Relaxed structures from a DFT study of the Ga vacancy at the threading mixed (a+c) dislocation in GaN (P63mc)

They can include metastable forms and reference structures, such as a clean host or a free molecule. Learned potentials proposed many of the starting structures, and made any amorphous part.

The defect in the dipole's cell (Ga335N336, charge +3), relaxed in r2SCAN:
671
Lattice="19.2073 -19.3712 2.4399 18.9034 19.3712 -3.2153 0 0 10.3674" pbc="T T T"
N 24.873 9.227 -1.851
N 16.96 11.985 -1.863
N 23.345 11.992 -1.778
N 15.478 14.831 -1.818
N 21.729 9.211 -1.745
N 20.176 11.98 -1.749
N 18.726 14.764 -1.666
N 21.921 14.761 -1.64
Ga 13.68 10.154 -1.546
N 20.621 17.535 -1.452
N 17.445 17.568 -1.469
Ga 15.307 7.288 -1.368
Ga 28.12 7.432 -1.448
Ga 16.901 10.112 -1.266
Ga 26.466 10.165 -1.342
Ga 15.342 12.936 -1.318
Ga 23.309 10.162 -1.151
Ga 24.938 12.92 -1.176
Ga 18.566 7.349 -1.117
Ga 24.951 7.431 -1.131
Ga 20.123 10.132 -1.131
Ga 18.575 12.895 -1.127
Ga 21.775 12.909 -1.083
Ga 26.759 4.746 -0.998
Ga 21.781 7.39 -1.045
Ga 17.151 15.694 -1.015
Ga 20.373 4.615 -0.877
Ga 23.576 4.653 -0.88
Ga 20.354 15.672 -0.949
Ga 35.304 0.992 -0.686
Ga 28.661 2.096 -0.691
N 32.271 4.847 -0.65
Ga 19.074 18.452 -0.743
Ga 32.173 1.282 -0.608
Ga 19.16 1.825 -0.599
Ga 22.325 1.867 -0.588
Ga 25.496 1.915 -0.617
Ga 30.334 -0.551 -0.498
Ga 21.071 -0.927 -0.277
Ga 24.232 -0.892 -0.289
Ga 27.38 -0.814 -0.302
Ga 33.918 3.827 -0.272
N 7.059 4.638 -0.297
Ga 12.861 0.547 -0.133
N 10.343 4.569 -0.116
N 8.852 7.387 -0.07
Ga 26.22 -3.643 0.038
Ga 9.87 0.848 0.019
Ga 3.546 0.925 0.024
Ga 6.713 0.919 0.023
N 31.316 -4.404 0.13
N 10.521 10.195 0.099
Ga 5.413 3.699 0.238
N 12.118 7.314 0.225
Ga 16.804 -3.79 0.304
Ga 29.493 -3.584 0.259
Ga 8.632 3.668 0.319
N 13.71 4.401 0.419
Ga 7.192 6.467 0.438
N 13.724 10.167 0.427
N 28.021 7.433 0.504
Ga 11.914 3.577 0.55
Ga 10.419 6.412 0.637
N 15.336 7.272 0.606
N 26.42 10.178 0.602
N 15.376 12.956 0.649
Ga 31.276 -6.31 0.731
N 12.207 -4.753 0.714
N 16.924 10.113 0.7
Ga 15.407 -6.571 0.808
N 18.583 7.324 0.846
N 24.936 7.408 0.82
N 20.127 10.129 0.827
N 23.295 10.162 0.8
N 18.575 12.911 0.832
N 24.898 12.947 0.772
N 10.647 -7.424 0.885
N 26.677 4.694 0.949
N 21.787 7.371 0.91
Ga 12.08 9.198 0.869
N 21.754 12.925 0.87
N 17.129 15.721 0.946
N 33.481 -1.674 0.984
N 17.15 4.501 0.953
Ga 13.673 6.289 1.027
Ga 29.676 6.734 0.969
N 20.321 15.702 1.008
N 20.394 4.58 1.083
N 23.564 4.626 1.075
Ga 28.03 9.296 1.085
Ga 13.697 12.042 1.075
Ga 13.856 -4.04 1.164
Ga 33.121 -3.559 1.234
N 29.988 4.59 1.214
Ga 15.28 9.168 1.198
N 19.03 18.492 1.211
N 7.559 -7.391 1.252
Ga 12.282 -6.564 1.322
N 9.226 -4.656 1.264
N 35.327 1.03 1.272
N 32.191 1.329 1.338
N 25.526 1.886 1.35
N 28.645 1.969 1.26
N 30.29 -0.58 1.447
N 16.023 1.633 1.366
N 19.187 1.781 1.361
N 22.357 1.837 1.37
Ga 16.964 6.4 1.425
Ga 26.526 6.54 1.431
Ga 18.517 9.197 1.421
Ga 24.887 9.257 1.386
Ga 16.937 11.974 1.353
Ga 15.453 14.785 1.393
Ga 10.71 -9.216 1.512
N 6.159 -4.606 1.495
Ga 21.724 9.228 1.484
Ga 20.159 11.977 1.477
Ga 23.34 11.997 1.455
N 11.202 -1.978 1.559
Ga 15.636 3.503 1.617
Ga 20.205 6.452 1.582
Ga 23.386 6.486 1.578
Ga 18.701 14.741 1.555
Ga 21.897 14.749 1.59
N 4.888 -1.83 1.746
N 8.053 -1.843 1.675
N 14.767 -1.363 1.7
N 17.915 -1.055 1.727
N 21.095 -0.964 1.68
N 24.258 -0.923 1.667
N 27.379 -0.88 1.652
Ga 35.139 -0.861 1.709
Ga 28.041 3.662 1.683
N 34.031 3.884 1.663
Ga 9.164 -6.49 1.784
Ga 10.829 -3.815 1.84
N 12.837 0.572 1.796
Ga 18.834 3.652 1.772
Ga 22.015 3.698 1.814
Ga 25.13 3.734 1.772
N 30.86 4.057 1.794
Ga 17.421 17.527 1.756
Ga 20.591 17.513 1.776
Ga 32.128 -0.614 1.87
N 19.878 -3.75 2.016
N 23.038 -3.714 1.951
N 26.244 -3.688 2
N 3.577 0.945 1.979
N 6.746 0.944 1.978
N 9.891 0.885 1.973
Ga 30.318 1.316 2.025
Ga 33.831 2.005 2.045
N 19.835 -14.725 2.137
N 23.034 -14.728 2.091
Ga 7.758 -3.7 2.129
Ga 17.686 0.829 2.119
Ga 20.821 0.907 2.106
Ga 23.976 0.942 2.098
Ga 27.136 0.961 2.076
N 21.6 -11.986 2.231
N 24.809 -11.976 2.231
N 23.256 -9.233 2.24
N 21.618 -6.492 2.174
N 24.813 -6.469 2.168
N 16.774 -3.875 2.241
Ga 4.622 -3.687 2.247
N 29.512 -3.583 2.206
N 5.445 3.721 2.196
N 16.65 -14.666 2.292
N 20.075 -9.251 2.323
N 26.479 -9.208 2.312
N 18.468 -6.538 2.348
N 28.055 -6.414 2.328
Ga 14.66 0.58 2.251
N 8.671 3.699 2.282
N 18.431 -11.973 2.366
Ga 19.566 -1.887 2.446
Ga 22.724 -1.848 2.402
Ga 25.878 -1.821 2.411
Ga 29.046 -1.711 2.386
Ga 12.886 -1.404 2.4
Ga 9.696 -1 2.375
Ga 6.506 -0.924 2.438
N 7.219 6.485 2.398
Ga 19.581 -18.444 2.481
Ga 16.405 -2.028 2.528
Ga 3.334 -0.92 2.468
N 11.951 3.59 2.516
N 16.916 -9.254 2.573
Ga 32.648 4.759 2.61
N 10.458 6.425 2.604
Ga 21.427 -15.681 2.68
N 15.271 -11.932 2.662
N 15.338 -6.544 2.746
N 31.341 -6.308 2.708
Ga 21.495 -4.63 2.685
Ga 24.668 -4.601 2.674
Ga 11.557 1.691 2.701
Ga 2.024 1.849 2.695
Ga 8.369 1.821 2.711
Ga 5.193 1.854 2.688
Ga 18.244 -15.67 2.761
Ga 23.197 -12.911 2.821
Ga 23.231 -7.382 2.831
Ga 18.393 -4.685 2.844
Ga 27.926 -4.522 2.809
N 12.117 9.187 2.842
Ga 20.026 -12.923 2.885
Ga 21.681 -10.161 2.905
Ga 24.862 -10.133 2.895
Ga 20.083 -7.416 2.926
Ga 26.437 -7.341 2.898
Ga 7.076 4.615 2.924
N 29.525 6.602 2.89
Ga 28.077 -10.121 3.031
N 13.779 -9.213 2.977
N 13.726 -3.771 2.984
N 13.739 6.291 3.006
N 27.965 9.284 3.029
N 13.719 12.053 3.049
Ga 16.884 -12.891 3.077
Ga 18.534 -10.168 3.068
Ga 29.677 -7.288 3.143
Ga 10.343 4.532 3.094
Ga 8.838 7.375 3.146
N 12.176 -11.837 3.189
Ga 16.966 -7.439 3.204
N 33.111 -3.544 3.192
N 15.312 9.163 3.171
N 12.212 -6.509 3.262
Ga 15.326 -4.708 3.31
N 24.863 9.234 3.333
Ga 10.485 10.183 3.311
N 16.959 11.984 3.32
Ga 15.398 -10.147 3.39
Ga 31.365 -4.449 3.364
N 16.99 6.376 3.392
N 26.477 6.485 3.381
Ga 12.076 7.294 3.434
N 18.534 9.189 3.382
N 21.721 9.213 3.438
N 20.174 11.981 3.434
N 23.341 11.996 3.405
N 15.481 14.826 3.364
Ga 13.763 -12.855 3.453
N 10.634 -9.184 3.454
N 20.197 6.425 3.539
N 23.357 6.447 3.53
N 18.727 14.763 3.518
N 21.92 14.762 3.544
Ga 13.847 -7.419 3.647
N 15.553 3.52 3.552
N 28.08 3.73 3.558
Ga 13.679 10.154 3.638
N 9.102 -6.448 3.726
N 35.09 -0.822 3.661
N 18.786 3.621 3.731
N 25.077 3.679 3.723
Ga 13.771 4.425 3.657
N 20.621 17.534 3.732
N 17.445 17.563 3.714
N 10.737 -3.727 3.78
N 32.062 -0.585 3.807
N 21.965 3.655 3.77
Ga 15.303 7.288 3.816
Ga 27.995 7.562 3.789
Ga 26.436 10.203 3.85
Ga 12.281 -10.047 3.864
Ga 29.292 5.061 3.862
Ga 16.898 10.112 3.918
Ga 15.342 12.933 3.866
Ga 12.356 -4.711 3.959
N 27.116 0.978 4.031
N 30.335 1.481 3.98
N 33.841 2.079 3.984
Ga 23.298 10.168 4.035
Ga 24.93 12.933 4.009
Ga 10.708 -7.385 4.129
N 7.697 -3.651 4.075
N 17.633 0.792 4.069
N 20.769 0.861 4.06
N 23.927 0.894 4.052
Ga 18.557 7.35 4.067
Ga 21.763 7.393 4.14
Ga 24.907 7.441 4.057
Ga 20.118 10.134 4.053
Ga 18.574 12.895 4.057
Ga 21.771 12.911 4.101
N 4.576 -3.651 4.198
Ga 33.457 -1.755 4.202
N 14.624 0.555 4.184
Ga 17.101 4.558 4.166
Ga 17.151 15.691 4.17
Ga 20.353 15.672 4.235
N 28.981 -1.743 4.331
N 12.83 -1.321 4.335
N 9.645 -0.946 4.336
Ga 20.346 4.614 4.309
Ga 23.5 4.652 4.322
Ga 26.545 4.724 4.251
N 19.607 -18.419 4.437
N 19.514 -1.938 4.4
N 22.675 -1.895 4.357
N 25.841 -1.853 4.365
N 3.287 -0.881 4.422
N 6.455 -0.88 4.394
Ga 19.073 18.45 4.441
Ga 7.577 -7.374 4.488
Ga 9.248 -4.673 4.507
N 16.398 -2.107 4.478
Ga 35.341 0.963 4.503
Ga 28.608 2.066 4.549
N 32.441 4.72 4.531
N 21.455 -15.658 4.633
N 21.446 -4.667 4.637
N 24.645 -4.626 4.633
Ga 32.253 1.211 4.554
Ga 15.998 1.715 4.587
Ga 19.154 1.823 4.585
N 1.982 1.888 4.648
N 5.155 1.892 4.643
Ga 22.312 1.86 4.597
Ga 25.466 1.893 4.576
N 18.281 -15.639 4.71
Ga 6.146 -4.615 4.729
Ga 30.334 -0.524 4.729
N 11.5 1.784 4.665
N 8.337 1.866 4.669
N 20.024 -12.903 4.835
N 23.21 -12.893 4.775
N 23.214 -7.392 4.786
N 18.315 -4.739 4.789
N 27.924 -4.554 4.779
Ga 11.149 -2.057 4.789
N 21.668 -10.155 4.856
N 24.87 -10.127 4.852
N 20.038 -7.432 4.873
N 26.445 -7.351 4.862
Ga 8.014 -1.872 4.901
Ga 14.748 -1.275 4.939
Ga 17.896 -0.994 4.95
Ga 21.067 -0.932 4.908
Ga 24.224 -0.904 4.898
Ga 27.365 -0.831 4.898
Ga 34.128 3.774 4.895
N 7.063 4.638 4.886
N 16.866 -12.855 5.021
N 18.498 -10.162 5.012
N 28.104 -10.121 4.997
Ga 4.854 -1.849 4.974
N 16.892 -7.464 5.146
N 29.714 -7.301 5.116
Ga 12.86 0.546 5.05
N 10.344 4.57 5.067
N 8.854 7.389 5.113
Ga 18.073 -17.507 5.184
N 15.202 -4.795 5.247
Ga 19.867 -3.715 5.249
Ga 23.013 -3.689 5.179
Ga 26.215 -3.65 5.225
Ga 9.871 0.847 5.202
Ga 3.552 0.922 5.207
Ga 6.715 0.918 5.207
Ga 23.075 -14.752 5.318
N 15.336 -10.145 5.332
N 31.315 -4.409 5.311
N 10.521 10.198 5.283
Ga 19.91 -14.757 5.365
N 13.701 -12.793 5.418
Ga 21.62 -6.47 5.407
Ga 24.797 -6.444 5.395
Ga 29.499 -3.589 5.45
Ga 5.421 3.698 5.422
N 12.118 7.315 5.408
Ga 16.8 -14.703 5.503
Ga 21.636 -11.996 5.462
Ga 24.82 -11.982 5.456
Ga 23.264 -9.224 5.469
Ga 26.466 -9.202 5.534
Ga 28.021 -6.396 5.547
Ga 16.803 -3.792 5.488
Ga 8.634 3.668 5.503
Ga 18.497 -11.991 5.602
Ga 20.107 -9.244 5.559
N 13.761 -7.457 5.587
Ga 18.495 -6.511 5.589
N 13.707 4.402 5.601
Ga 7.195 6.468 5.622
N 13.725 10.168 5.61
Ga 11.913 3.577 5.734
Ga 31.175 3.954 5.702
N 29.554 4.875 5.657
N 28.015 7.49 5.718
N 12.189 -10.103 5.801
Ga 16.977 -9.263 5.813
Ga 10.42 6.413 5.82
N 15.336 7.272 5.79
N 26.416 10.193 5.793
N 15.377 12.956 5.834
Ga 15.382 -11.959 5.893
Ga 31.276 -6.311 5.915
N 12.207 -4.746 5.898
N 16.924 10.113 5.884
Ga 15.402 -6.571 5.992
N 18.582 7.324 6.031
N 24.922 7.418 5.999
N 20.126 10.13 6.011
N 23.291 10.166 5.984
N 18.575 12.913 6.017
N 24.896 12.953 5.958
N 10.642 -7.408 6.068
N 17.15 4.501 6.137
N 21.785 7.372 6.095
Ga 12.08 9.199 6.053
N 21.753 12.928 6.054
N 17.129 15.726 6.131
Ga 13.851 -9.239 6.226
N 33.475 -1.686 6.161
N 26.664 4.692 6.182
Ga 13.673 6.288 6.211
Ga 29.662 6.686 6.207
N 20.32 15.705 6.192
Ga 13.857 -4.034 6.35
N 20.392 4.58 6.27
N 23.565 4.624 6.272
Ga 28.029 9.316 6.299
Ga 13.698 12.043 6.259
N 7.549 -7.369 6.432
N 9.224 -4.648 6.448
Ga 33.127 -3.564 6.421
Ga 15.281 9.168 6.382
N 19.03 18.497 6.395
Ga 12.292 -11.87 6.45
Ga 12.28 -6.557 6.506
N 35.349 1.018 6.459
N 32.268 1.26 6.472
N 16.023 1.632 6.549
N 19.186 1.78 6.544
N 25.515 1.883 6.526
N 28.658 2.075 6.487
Ga 16.937 11.974 6.538
N 30.288 -0.523 6.641
N 22.354 1.836 6.553
Ga 16.964 6.399 6.61
Ga 26.521 6.556 6.609
Ga 18.517 9.197 6.605
Ga 24.884 9.262 6.572
Ga 23.339 12 6.64
Ga 15.455 14.786 6.578
Ga 10.693 -9.194 6.699
N 6.156 -4.598 6.678
N 11.201 -1.975 6.743
Ga 21.723 9.229 6.669
Ga 20.158 11.978 6.661
Ga 18.7 14.745 6.739
N 27.38 -0.841 6.843
Ga 15.64 3.501 6.805
N 34.153 3.855 6.812
Ga 20.205 6.451 6.767
Ga 23.388 6.486 6.768
Ga 21.896 14.751 6.774
N 4.888 -1.827 6.929
N 8.052 -1.84 6.858
N 14.766 -1.366 6.884
N 17.914 -1.056 6.911
N 21.094 -0.964 6.864
N 24.254 -0.922 6.852
Ga 35.135 -0.865 6.892
Ga 28.291 3.899 6.854
Ga 17.42 17.538 6.939
Ga 9.158 -6.48 6.969
Ga 10.829 -3.811 7.025
N 12.837 0.573 6.98
Ga 18.836 3.651 6.958
Ga 22.021 3.697 7.003
Ga 25.167 3.733 6.972
Ga 20.589 17.517 6.959
N 18.032 -17.458 7.136
N 23.038 -3.713 7.135
Ga 32.12 -0.623 7.069
N 19.877 -3.751 7.2
N 26.247 -3.673 7.186
N 3.58 0.945 7.162
N 6.747 0.945 7.161
N 9.892 0.886 7.157
Ga 27.169 1.029 7.247
Ga 30.417 1.477 7.247
Ga 33.842 2.006 7.238
N 19.867 -14.723 7.315
N 23.046 -14.727 7.273
Ga 7.756 -3.695 7.313
Ga 17.686 0.828 7.303
Ga 20.821 0.907 7.29
Ga 23.981 0.945 7.281
N 16.739 -14.655 7.444
N 21.609 -11.984 7.413
N 24.813 -11.974 7.414
N 23.259 -9.23 7.423
N 21.619 -6.49 7.358
N 24.815 -6.464 7.352
N 16.773 -3.877 7.425
Ga 4.62 -3.683 7.431
N 29.513 -3.564 7.387
Ga 14.66 0.58 7.435
N 5.451 3.722 7.38
N 18.447 -11.971 7.547
N 20.079 -9.25 7.506
N 26.481 -9.205 7.495
N 18.468 -6.539 7.532
N 28.057 -6.406 7.512
N 31.211 3.607 7.499
N 8.673 3.7 7.466
Ga 19.566 -1.887 7.629
Ga 22.724 -1.847 7.586
Ga 25.886 -1.799 7.593
Ga 29.05 -1.679 7.558
Ga 12.884 -1.4 7.583
Ga 9.695 -0.998 7.559
Ga 6.506 -0.922 7.622
N 7.221 6.486 7.582
Ga 19.596 -18.452 7.666
Ga 16.404 -2.029 7.712
Ga 3.333 -0.919 7.652
N 11.952 3.589 7.7
N 15.298 -11.946 7.834
N 16.92 -9.259 7.756
Ga 32.758 4.697 7.839
N 10.46 6.425 7.788
Ga 18.302 -15.674 7.943
Ga 21.448 -15.683 7.864
N 15.339 -6.548 7.93
N 31.343 -6.304 7.893
Ga 21.495 -4.629 7.869
Ga 24.671 -4.593 7.857
Ga 11.557 1.692 7.885
Ga 2.028 1.849 7.879
Ga 8.369 1.822 7.895
Ga 5.195 1.855 7.872
Ga 23.203 -12.91 8.004
Ga 23.234 -7.378 8.015
Ga 18.393 -4.686 8.028
Ga 27.931 -4.509 7.992
N 12.118 9.188 8.026
Ga 20.04 -12.922 8.068
Ga 21.685 -10.158 8.089
Ga 24.864 -10.131 8.078
Ga 20.085 -7.415 8.109
Ga 26.44 -7.337 8.081
Ga 7.079 4.615 8.108
N 29.654 6.482 8.125
Ga 28.078 -10.119 8.215
N 13.785 -9.221 8.163
N 13.727 -3.773 8.171
N 13.742 6.291 8.19
N 28.002 9.225 8.236
N 13.72 12.054 8.232
Ga 16.916 -12.892 8.268
Ga 18.541 -10.167 8.251
Ga 29.678 -7.284 8.326
Ga 10.345 4.532 8.278
Ga 8.839 7.375 8.33
N 12.183 -11.865 8.368
Ga 16.967 -7.442 8.387
N 12.216 -6.511 8.446
N 33.118 -3.544 8.378
N 15.315 9.163 8.354
Ga 15.326 -4.712 8.493
N 26.512 6.494 8.546
Ga 10.486 10.183 8.495
Ga 13.803 -12.822 8.647
Ga 15.406 -10.149 8.575
N 10.638 -9.187 8.636
Ga 31.373 -4.444 8.551
N 16.996 6.375 8.576
Ga 12.078 7.294 8.618
N 18.538 9.189 8.566
N 15.561 3.52 8.739
Ga 30.24 4.687 8.739
N 20.21 6.425 8.724
N 23.385 6.451 8.717
Ga 13.848 -7.425 8.831
N 35.093 -0.809 8.846
Ga 13.778 4.426 8.843
N 9.105 -6.448 8.912
N 18.803 3.624 8.917
N 25.207 3.709 8.919
N 28.458 3.913 8.878
Ga 12.281 -10.069 9.038
N 10.739 -3.727 8.964
N 32.086 -0.579 9.007
N 22.012 3.664 8.958
Ga 12.357 -4.713 9.143
N 20.779 0.868 9.244
N 23.946 0.914 9.238
N 27.137 1.022 9.202
N 30.3 1.332 9.178
N 33.787 2.101 9.187
Ga 10.713 -7.389 9.313
N 7.698 -3.65 9.26
N 17.638 0.794 9.253
N 4.575 -3.648 9.383
Ga 33.469 -1.745 9.387
N 14.626 0.556 9.368
Ga 17.112 4.558 9.351
N 22.682 -1.886 9.541
N 25.849 -1.837 9.547
N 28.973 -1.771 9.513
N 12.83 -1.32 9.519
N 9.645 -0.945 9.52
N 19.617 -18.423 9.621
N 19.518 -1.934 9.584
N 3.285 -0.879 9.606
N 6.455 -0.879 9.578
Ga 7.575 -7.365 9.677
Ga 9.25 -4.673 9.691
N 16.4 -2.105 9.662
N 21.47 -15.659 9.818
N 21.449 -4.662 9.821
N 24.649 -4.619 9.816
Ga 16.001 1.715 9.771
N 11.501 1.784 9.849
N 1.973 1.89 9.832
N 5.152 1.892 9.827
N 18.32 -15.643 9.894
Ga 6.145 -4.611 9.915
N 8.336 1.866 9.853
N 20.037 -12.902 10.018
N 23.216 -12.892 9.959
N 21.672 -10.153 10.04
N 24.872 -10.127 10.036
N 23.216 -7.389 9.969
N 26.445 -7.351 10.045
N 18.317 -4.736 9.972
N 27.922 -4.558 9.962
Ga 11.15 -2.057 9.973
N 20.041 -7.429 10.056
Ga 8.014 -1.871 10.085
Ga 14.749 -1.274 10.123
Ga 17.898 -0.992 10.133
N 16.896 -12.861 10.21
N 18.506 -10.16 10.195
N 28.105 -10.12 10.181
Ga 4.853 -1.846 10.158
N 16.897 -7.463 10.329
N 29.715 -7.299 10.3
Ga 18.081 -17.508 10.366
N 15.205 -4.796 10.431
Ga 19.869 -3.712 10.432
Ga 23.016 -3.683 10.362
Ga 23.082 -14.752 10.504
N 15.353 -10.15 10.515
Ga 19.928 -14.757 10.554
N 13.768 -12.826 10.565
Ga 21.643 -11.994 10.647
Ga 24.823 -11.982 10.64
Ga 21.623 -6.467 10.59
Ga 24.799 -6.441 10.577
Ga 16.842 -14.709 10.711
Ga 20.113 -9.241 10.743
Ga 23.267 -9.221 10.653
Ga 26.466 -9.202 10.717
Ga 28.02 -6.396 10.73
Ga 18.513 -11.988 10.788
N 13.767 -7.458 10.77
Ga 18.498 -6.509 10.773
N 12.214 -10.113 10.976
Ga 16.985 -9.262 10.998
Ga 15.402 -11.968 11.082
Ga 13.864 -9.242 11.404
Ga 12.342 -11.889 11.601
N 18.012 -17.453 12.319
